Relaxed structures from a DFT study of these cases:
- an O vacancy with added 2 H near the interface of amorphous HfO2 on amorphous InGaZn4O7
- an O vacancy near the interface of amorphous HfO2 on amorphous InGaZn4O7

They can include metastable forms and reference structures, such as a clean host or a free molecule. Learned potentials proposed many of the starting structures, and made any amorphous part.

A periodic cell (Ga11H2Hf40In11O156Zn44, charge +1, net moment 1 μB), relaxed in HSE06:
264
Lattice="11 0 0 0 11 0 0 0 26.5684" pbc="T T T"
O 4.395 8.601 0.072
O 10.946 7.114 0.531
O 2.957 6.454 0.609
In 1.524 2.509 0.85
O 6.761 8.968 0.911
O 9.716 9.498 0.874
Zn 7.345 7.108 1.116
Zn 0.155 10.799 1.056
O 6.172 5.552 1.306
Zn 5.903 1.792 1.439
O 1.296 4.469 1.443
Zn 2.88 8.369 1.406
O 1.89 9.98 1.373
O 5.174 10.974 1.505
In 7.981 10.501 1.572
O 10.893 1.586 2.001
Zn 4.42 6.016 1.961
Zn 3.329 0.055 2.158
Zn 10.178 7.908 2.187
O 7.832 1.431 2.258
O 2.649 1.86 2.471
Zn 5.539 9.149 2.524
O 5.402 3.239 2.579
Ga 9.319 2.356 2.745
O 8.908 4.116 2.663
Zn 6.928 4.366 2.694
O 8.436 7.232 2.777
O 4.221 7.807 2.837
Zn 1.475 5.158 3.203
O 3.458 5.418 3.596
O 0.12 6.497 3.642
O 7.059 9.949 3.571
Zn 0.996 1.84 3.724
In 3.753 3.211 3.748
O 10.276 9.155 3.912
O 3.996 10.553 4.003
In 9.06 5.683 4.117
Zn 5.789 0.218 4.407
O 1.738 3.526 4.422
Zn 8.222 8.648 4.418
O 9.972 1.864 4.479
O 7.111 4.861 4.611
Ga 3.628 7.043 4.583
O 2.196 8.338 4.577
Zn 10.149 10.929 4.715
Ga 0.411 7.931 4.774
O 5.033 2.063 5.039
O 1.291 0.292 5.098
Ga 2.747 10.013 5.174
Zn 6.391 3.352 5.495
O 8.295 7.169 5.666
O 5.072 7.391 5.663
Zn 1.07 4.658 5.918
O 10.071 4.938 5.851
Zn 9.588 3.039 6.087
Zn 6.534 6.134 6.059
O 8.922 10.406 6.115
O 2.402 6.067 6.27
O 6.025 10.836 6.396
O 0.1 7.907 6.58
Ga 1.208 1.312 6.667
O 7.793 2.401 6.741
Zn 5.378 8.964 6.747
Zn 4.695 1.308 6.781
Ga 7.705 0.493 6.944
O 0.475 2.954 6.931
O 5.402 4.512 6.896
O 3.297 9.47 6.889
In 9.486 6.526 7.313
Zn 10.19 9.536 7.348
O 2.878 1.1 7.422
Zn 3.73 5.269 7.475
Zn 2.015 7.634 7.547
O 0.174 0.229 7.746
O 7.687 5.492 8.014
In 6.642 3.629 8.413
O 6.362 8.315 8.367
O 5.271 2.015 8.523
Ga 2.683 10.424 8.48
Zn 0.653 3.853 8.724
O 7.732 0.239 8.76
O 10.691 5.542 8.758
O 9.413 8.366 8.757
O 2.624 4.112 8.894
O 3.521 6.863 8.863
O 1.524 9.023 8.902
Zn 3.347 2.326 9.204
Zn 4.654 8.331 9.444
Ga 0.283 0.876 9.472
Zn 5.797 0.497 9.584
In 6.75 6.423 9.604
O 4.234 10.23 9.602
In 7.722 9.315 9.792
O 2.083 0.74 9.855
O 10.727 2.548 9.853
O 5.372 4.869 10.056
In 10.93 8.878 10.259
Zn 8.299 1.331 10.44
In 3.331 5.465 10.427
O 10.164 10.834 10.438
O 7.404 3.09 10.451
Ga 10.249 5.877 10.475
O 8.412 6.08 10.935
O 6.076 7.957 10.876
O 4.075 2.074 11.069
O 0.488 7.081 11.14
O 6.943 10.964 11.113
Zn 5.59 3.314 11.337
O 8.931 8.834 11.506
In 3.395 10.977 11.515
Zn 8.423 4.228 11.689
Zn 10.792 2.6 11.796
O 10.406 4.526 11.758
O 1.665 9.804 11.963
O 2.301 4.592 12.077
O 3.725 6.851 12.138
Zn 2.089 7.946 12.124
Zn 9.401 10.569 12.257
O 9.122 1.564 12.356
Zn 2.761 2.664 12.4
Zn 8.244 7.372 12.534
Ga 5.179 7.934 12.541
O 4.716 9.717 12.621
Zn 6.384 10.755 12.948
Zn 0.646 5.508 12.963
O 1.029 1.817 13.067
O 5.169 3.969 13.171
O 3.736 0.946 13.505
O 6.495 6.996 13.486
Zn 3.535 5.172 13.573
Zn 1.078 10.815 13.592
O 8.213 4.057 13.685
O 6.572 1.577 13.843
O 1.393 7.197 13.776
Ga 8.296 2.205 13.89
O 9.505 6.714 13.921
Zn 6.466 5.047 14.006
O 10.175 10.013 13.956
Zn 10.748 8.15 14.345
O 7.14 9.529 14.304
O 2.994 3.255 14.394
O 0.01 4.362 14.61
Zn 4.043 10.278 14.632
Hf 4.834 2.26 14.683
O 4.467 8.261 14.809
Hf 1.187 2.835 14.962
O 2.1 9.845 14.996
O 9.315 1.613 15.319
Hf 9.28 5.275 15.251
O 3.1 5.792 15.431
Hf 2.554 7.735 15.428
Hf 8.68 10.194 15.449
H 10.728 1.016 15.548
Hf 6.468 7.814 15.554
O 0.707 0.993 15.731
O 7.269 5.789 15.659
O 4.745 0.741 16.062
O 5.134 3.798 16.062
O 0.62 7.91 16.182
O 8.424 8.287 16.162
H 8.242 3.727 16.277
O 7.506 0.454 16.494
O 10.229 9.945 16.7
O 1.861 3.336 16.797
O 5.369 6.61 17.02
O 5.869 9.133 17.02
Hf 1.28 10.222 16.964
Hf 3.386 4.69 17.128
O 9.729 5.952 17.057
O 2.875 8.802 17.212
Hf 8.712 1.996 17.362
Hf 6.562 4.804 17.449
Hf 10.123 7.931 17.539
Hf 5.827 0.119 17.65
O 1.96 0.711 18.043
O 10.213 3.466 18.015
Hf 4.467 7.992 18.196
O 10.196 0.992 18.318
O 7.287 3.047 18.301
O 2.952 6.276 18.31
Hf 0.914 2.317 18.486
O 4.877 4.365 18.517
O 0.43 9.267 18.701
O 7.687 5.919 18.765
O 7.595 0.532 18.895
O 8.754 8.707 18.92
O 4.734 9.944 18.974
O 0.135 6.651 19.131
O 5.13 1.554 19.206
O 2.314 3.838 19.167
Hf 9.563 5.104 19.167
Hf 9.34 10.619 19.631
O 5.607 7.463 19.828
Hf 4.179 3.289 20.095
Hf 1.787 5.689 20.06
Hf 7.658 7.685 20.279
Hf 7.216 2.077 20.384
O 8.665 3.656 20.394
O 0.652 2.031 20.485
Hf 1.156 8.926 20.504
Hf 4.399 0.048 20.573
O 2.709 7.583 20.63
O 2.428 10.439 20.613
O 10.947 4.663 20.714
O 8.985 1.168 20.869
O 8.979 6.41 20.932
O 5.884 3.502 21.098
O 10.867 10.423 21.062
O 3.381 1.744 21.197
O 3.485 4.965 21.198
O 8.343 9.555 21.267
O 6.212 0.54 21.399
Hf 10.055 2.772 21.565
Hf 4.691 7.429 21.686
Hf 1.609 0.844 21.895
O 4.732 9.494 21.878
O 10.963 7.997 22.027
O 6.718 8.008 22.141
O 1.364 5.923 22.304
Hf 10.178 5.921 22.487
O 7.764 2.562 22.643
O 5.723 5.925 22.608
Hf 6.626 10.049 22.707
O 1.648 3.141 22.891
Hf 9.919 9.899 22.88
O 10.834 1.175 22.959
Hf 6.494 4.116 22.999
O 1.573 9.718 22.976
Hf 2.846 4.604 23.123
O 10.258 3.973 23.19
O 8.243 5.515 23.44
O 3.557 7.34 23.353
Hf 1.523 7.692 23.463
O 8.298 10.921 23.542
O 4.567 3.507 23.618
O 2.425 0.952 23.789
O 8.843 8.305 23.773
Hf 7.11 7.116 24.104
O 5.724 0.628 24.209
O 10.923 6.744 24.449
Hf 0.475 2.47 24.538
O 6.087 8.93 24.474
Hf 7.716 1.518 24.647
O 2.407 5.696 24.795
O 10.78 9.704 24.76
Hf 4.072 1.886 24.86
Zn 9.102 4.168 24.9
O 7.16 3.591 24.964
Hf 1.855 10.428 25.022
O 9.506 2.12 25.109
O 5.599 6.118 25.217
O 2.127 8.407 25.269
Hf 3.896 7.141 25.444
O 2.371 2.941 25.545
O 10.951 4.138 25.712
Hf 9.846 8.124 25.656
O 3.675 0.041 25.772
O 8.184 7.033 25.901
O 0.82 0.904 26.028
Hf 5.561 10.181 26.072
O 7.29 0.371 26.287
Zn 5.904 4.41 26.28
O 5.106 2.609 26.377
Hf 1.085 5.641 26.397
